Relaxed structures: Ga2STe2

Hydrostatic pressure was applied to Ga2STe2. The atoms and the lattice relaxed at each pressure.

Ga2STe2 (Imm2), relaxed in r2SCAN+D4 (VASP):
{"group": "Imm2", "cell": {"a": 4.117, "b": 11.971, "c": 5.774}, "sites": [["Ga", "4d", 0, 0.1503, 0.9999], ["S", "2a", 0, 0, 0.227], ["Te", "4d", 0, 0.3462, 0.2081]]}

Ga2STe2 (Imm2), relaxed in LDA (CP2K):
{"group": "Imm2", "cell": {"a": 4.076, "b": 11.82, "c": 5.637}, "sites": [["Ga", "4d", 0, 0.15, 0.999], ["S", "2a", 0, 0, 0.7613], ["Te", "4d", 0, 0.3501, 0.7989]]}

Ga2STe2 (Imm2), at 2 GPa, relaxed in r2SCAN (our DFT code):
{"group": "Imm2", "cell": {"a": 4.079, "b": 11.886, "c": 5.643}, "sites": [["Ga", "4d", 0, 0.1497, 0.9991], ["S", "2a", 0, 0, 0.7639], ["Te", "4d", 0, 0.3482, 0.7975]]}

Ga2STe2 (Imm2), at 2 GPa, relaxed in PBEsol (our DFT code):
{"group": "Imm2", "cell": {"a": 4.048, "b": 11.773, "c": 5.491}, "sites": [["Ga", "4d", 0, 0.1492, 0.0024], ["S", "2a", 0, 0, 0.2511], ["Te", "4d", 0, 0.3525, 0.1936]]}

Ga2STe2 (Imm2), at 2 GPa, relaxed in r2SCAN+D4 (VASP):
{"group": "Imm2", "cell": {"a": 4.062, "b": 11.849, "c": 5.567}, "sites": [["Ga", "4d", 0, 0.1496, 0.9984], ["S", "2a", 0, 0, 0.759], ["Te", "4d", 0, 0.3494, 0.8006]]}

Ga2STe2 (Imm2), at 2 GPa, relaxed in LDA (CP2K):
{"group": "Imm2", "cell": {"a": 4.025, "b": 11.715, "c": 5.449}, "sites": [["Ga", "4d", 0, 0.1493, 0.9974], ["S", "2a", 0, 0, 0.748], ["Te", "4d", 0, 0.3528, 0.807]]}

Ga2STe2 (Imm2), at 4 GPa, relaxed in r2SCAN (our DFT code):
{"group": "Imm2", "cell": {"a": 4.033, "b": 11.784, "c": 5.487}, "sites": [["Ga", "4d", 0, 0.1492, 0.0022], ["S", "2a", 0, 0, 0.2467], ["Te", "4d", 0, 0.3505, 0.196]]}

Ga2STe2 (Imm2), at 4 GPa, relaxed in PBEsol (our DFT code):
{"group": "Imm2", "cell": {"a": 4.005, "b": 11.686, "c": 5.34}, "sites": [["Ga", "4d", 0, 0.1488, 0.0037], ["S", "2a", 0, 0, 0.2615], ["Te", "4d", 0, 0.3545, 0.187]]}

Ga2STe2 (Imm2), at 4 GPa, relaxed in r2SCAN+D4 (VASP):
{"group": "Imm2", "cell": {"a": 4.015, "b": 11.748, "c": 5.435}, "sites": [["Ga", "4d", 0, 0.149, 0.9973], ["S", "2a", 0, 0, 0.7496], ["Te", "4d", 0, 0.3514, 0.8064]]}

Ga2STe2 (Imm2), at 4 GPa, relaxed in LDA (CP2K):
{"group": "Imm2", "cell": {"a": 3.985, "b": 11.631, "c": 5.321}, "sites": [["Ga", "4d", 0, 0.149, 0.0037], ["S", "2a", 0, 0, 0.2606], ["Te", "4d", 0, 0.3545, 0.1875]]}

Ga2STe2 (Imm2), at 6 GPa, relaxed in r2SCAN (our DFT code):
{"group": "Imm2", "cell": {"a": 3.994, "b": 11.7, "c": 5.37}, "sites": [["Ga", "4d", 0, 0.1489, 0.9968], ["S", "2a", 0, 0, 0.7456], ["Te", "4d", 0, 0.3522, 0.8089]]}

Ga2STe2 (Imm2), at 6 GPa, relaxed in PBEsol (our DFT code):
{"group": "Imm2", "cell": {"a": 3.97, "b": 11.615, "c": 5.226}, "sites": [["Ga", "4d", 0, 0.1487, 0.9952], ["S", "2a", 0, 0, 0.7312], ["Te", "4d", 0, 0.3559, 0.8177]]}

Ga2STe2 (Imm2), at 6 GPa, relaxed in r2SCAN+D4 (VASP):
{"group": "Imm2", "cell": {"a": 3.977, "b": 11.666, "c": 5.328}, "sites": [["Ga", "4d", 0, 0.1489, 0.0037], ["S", "2a", 0, 0, 0.2573], ["Te", "4d", 0, 0.3529, 0.1892]]}

Ga2STe2 (Imm2), at 6 GPa, relaxed in LDA (CP2K):
{"group": "Imm2", "cell": {"a": 3.951, "b": 11.562, "c": 5.219}, "sites": [["Ga", "4d", 0, 0.1489, 0.9954], ["S", "2a", 0, 0, 0.7329], ["Te", "4d", 0, 0.3557, 0.8167]]}
